Relaxed structures from a DFT study of these cases:
- a 2-atom Ni cluster on θ-TaN(0001), with a full layer of NH in the places of the next N
- a single Ni adatom on θ-TaN(0001), with a full layer of NH in the places of the next N
- a 3-atom Ni cluster on θ-TaN(0001), with a full layer of NH in the places of the next N
- a 4-atom Ni cluster on θ-TaN(0001), with a full layer of NH in the places of the next N
- a 5-atom Ni cluster on θ-TaN(0001), with a full layer of NH in the places of the next N
- a 6-atom Ni cluster on θ-TaN(0001), with a full layer of NH in the places of the next N

They can include metastable forms and reference structures, such as a clean host or a free molecule. Learned potentials proposed many of the starting structures, and made any amorphous part.

A slab (H12N48Ni6Ta48, net moment 10.7 μB), relaxed in r2SCAN+rVV10 with the first 36 atoms held:
114
Lattice="10.1499 0 0 -5.0749 8.79 0 0 0 29.4" pbc="T T F"
Ta 0 0 2
Ta 5.075 0 2
Ta 2.537 1.465 2
Ta 7.612 1.465 2
Ta 0 2.93 2
Ta 5.075 2.93 2
Ta -2.538 4.395 2
Ta 2.537 4.395 2
Ta 0 5.86 2
Ta 5.075 5.86 2
Ta -2.538 7.325 2
Ta 2.537 7.325 2
N 3.383 0 3.44
N 8.458 0 3.44
N 0.846 1.465 3.44
N 5.921 1.465 3.44
N -1.692 2.93 3.44
N 3.383 2.93 3.44
N 0.846 4.395 3.44
N 5.921 4.395 3.44
N -1.692 5.86 3.44
N 3.383 5.86 3.44
N -4.229 7.325 3.44
N 0.846 7.325 3.44
Ta 0 0 4.88
Ta 5.075 0 4.88
Ta 2.537 1.465 4.88
Ta 7.612 1.465 4.88
Ta 0 2.93 4.88
Ta 5.075 2.93 4.88
Ta -2.538 4.395 4.88
Ta 2.537 4.395 4.88
Ta 0 5.86 4.88
Ta 5.075 5.86 4.88
Ta -2.538 7.325 4.88
Ta 2.537 7.325 4.88
N 8.459 0 6.315
N 0.846 1.464 6.315
N 5.92 1.466 6.316
N -1.691 2.93 6.314
N 3.384 2.929 6.314
N 0.846 4.395 6.314
N 5.92 4.395 6.316
N -1.692 5.86 6.314
N 3.384 5.861 6.315
N 0.845 7.326 6.315
N 5.919 7.324 6.317
N -1.692 8.789 6.315
Ta 5.073 0.003 7.771
Ta 2.538 1.461 7.767
Ta 7.613 1.468 7.769
Ta 0.005 2.93 7.768
Ta 5.074 2.93 7.77
Ta 2.54 4.395 7.764
Ta 7.612 4.394 7.766
Ta 0.001 5.862 7.767
Ta 5.073 5.857 7.776
Ta -2.539 7.322 7.77
Ta 2.537 7.328 7.769
Ta 5.075 8.787 7.771
N 8.454 0.002 9.179
N 0.855 1.46 9.18
N 5.914 1.474 9.186
N -1.687 2.936 9.173
N 3.388 2.925 9.18
N 0.858 4.402 9.172
N 5.913 4.39 9.19
N -1.692 5.858 9.175
N 3.381 5.865 9.182
N 0.846 7.339 9.18
N 5.915 7.306 9.191
N -1.695 8.782 9.179
Ta 5.065 0.008 10.643
Ta 2.519 1.439 10.642
Ta 7.625 1.479 10.64
Ta 0.016 2.936 10.64
Ta -2.523 4.391 10.62
Ta 2.532 4.409 10.623
Ta 0.003 5.868 10.639
Ta -2.551 7.313 10.643
Ta 2.534 7.344 10.639
Ta 5.075 8.78 10.647
Ta 5.074 2.928 10.653
Ta 5.063 5.866 10.674
N 8.459 0.003 11.882
N 0.818 1.468 11.892
N -1.676 2.941 11.869
N 3.339 2.88 11.896
N 0.844 4.399 11.871
N -1.688 5.859 11.885
N -4.223 7.334 11.896
N 0.846 7.325 11.886
N 3.426 0.012 11.985
N 5.987 1.45 11.955
N 5.932 4.401 12.017
N 3.373 5.809 11.992
H 2.956 3.459 12.682
H 6.675 4.638 12.687
H 2.877 6.318 12.732
H 6.016 0.871 12.802
H -1.75 8.169 12.781
H 8.468 0.031 12.895
H 0.73 1.48 12.903
H -1.678 2.916 12.883
H 0.849 4.399 12.888
H -1.621 5.821 12.896
H 0.793 7.316 12.899
H -4.235 7.362 12.909
Ni 5.518 2.835 13.346
Ni 3.294 1.557 13.355
Ni 4.42 4.838 13.413
Ni 3.097 3.439 14.858
Ni 4.633 1.795 15.241
Ni 5.276 3.975 15.361

A slab (H12N48Ni6Ta48, net moment 5.1 μB), relaxed in RPBE with the first 36 atoms held:
114
Lattice="10.1499 0 0 -5.0749 8.79 0 0 0 29.4" pbc="T T F"
Ta 0 0 2
Ta 5.075 0 2
Ta 2.537 1.465 2
Ta 7.612 1.465 2
Ta 0 2.93 2
Ta 5.075 2.93 2
Ta -2.538 4.395 2
Ta 2.537 4.395 2
Ta 0 5.86 2
Ta 5.075 5.86 2
Ta -2.538 7.325 2
Ta 2.537 7.325 2
N 3.383 0 3.44
N 8.458 0 3.44
N 0.846 1.465 3.44
N 5.921 1.465 3.44
N -1.692 2.93 3.44
N 3.383 2.93 3.44
N 0.846 4.395 3.44
N 5.921 4.395 3.44
N -1.692 5.86 3.44
N 3.383 5.86 3.44
N -4.229 7.325 3.44
N 0.846 7.325 3.44
Ta 0 0 4.88
Ta 5.075 0 4.88
Ta 2.537 1.465 4.88
Ta 7.612 1.465 4.88
Ta 0 2.93 4.88
Ta 5.075 2.93 4.88
Ta -2.538 4.395 4.88
Ta 2.537 4.395 4.88
Ta 0 5.86 4.88
Ta 5.075 5.86 4.88
Ta -2.538 7.325 4.88
Ta 2.537 7.325 4.88
N 3.383 -0.001 6.338
N 8.459 0 6.336
N 0.846 1.463 6.337
N 5.92 1.465 6.338
N -1.691 2.929 6.336
N 3.383 2.929 6.337
N 0.845 4.395 6.335
N 5.919 4.395 6.338
N -1.692 5.861 6.335
N 3.384 5.861 6.337
N 0.845 7.326 6.336
N 5.919 7.324 6.339
Ta 5.073 0.003 7.817
Ta 2.538 1.462 7.815
Ta 7.612 1.467 7.811
Ta 0.005 2.929 7.81
Ta 5.074 2.93 7.816
Ta 2.541 4.395 7.809
Ta 7.611 4.394 7.809
Ta 0.001 5.862 7.809
Ta 5.073 5.858 7.82
Ta -2.539 7.322 7.815
Ta 2.538 7.328 7.813
Ta 5.076 8.787 7.814
N 8.454 0.002 9.242
N 0.858 1.46 9.247
N -1.689 2.935 9.234
N 0.857 4.402 9.233
N -1.692 5.857 9.237
N 3.385 5.866 9.244
N 0.846 7.337 9.243
N -1.697 8.782 9.248
N 5.913 1.478 9.253
N 3.39 2.928 9.251
N 5.911 4.389 9.257
N 5.914 7.304 9.257
Ta 5.068 0.005 10.734
Ta 2.529 1.44 10.745
Ta 7.624 1.478 10.723
Ta 0.012 2.933 10.723
Ta 5.077 2.931 10.75
Ta -2.52 4.388 10.703
Ta 2.531 4.418 10.707
Ta 0.004 5.868 10.722
Ta -2.548 7.307 10.732
Ta 2.533 7.344 10.727
Ta 5.073 8.783 10.73
Ta 5.061 5.866 10.769
N 8.461 0.003 11.989
N 0.81 1.468 11.991
N -1.673 2.939 11.973
N 3.316 2.904 11.995
N 0.839 4.398 11.973
N -1.684 5.856 11.992
N -4.221 7.34 12.005
N 0.844 7.326 11.995
N 5.99 1.449 12.061
N 5.925 4.396 12.14
N 3.367 5.801 12.115
N -1.662 8.781 12.075
H 6.741 4.655 12.729
H 3.013 3.468 12.834
H 2.829 6.334 12.817
H 8.477 0.033 13.007
H 6.06 0.956 12.967
H 0.777 1.478 13.01
H -1.676 2.924 12.992
H 0.855 4.396 12.994
H -1.609 5.837 13.009
H 0.785 7.329 13.014
H -4.228 7.371 13.024
H -1.746 8.278 12.97
Ni 3.442 1.588 13.511
Ni 5.504 2.905 13.492
Ni 4.46 4.991 13.62
Ni 3.296 3.439 15.036
Ni 4.798 1.737 15.435
Ni 5.461 4.071 15.554
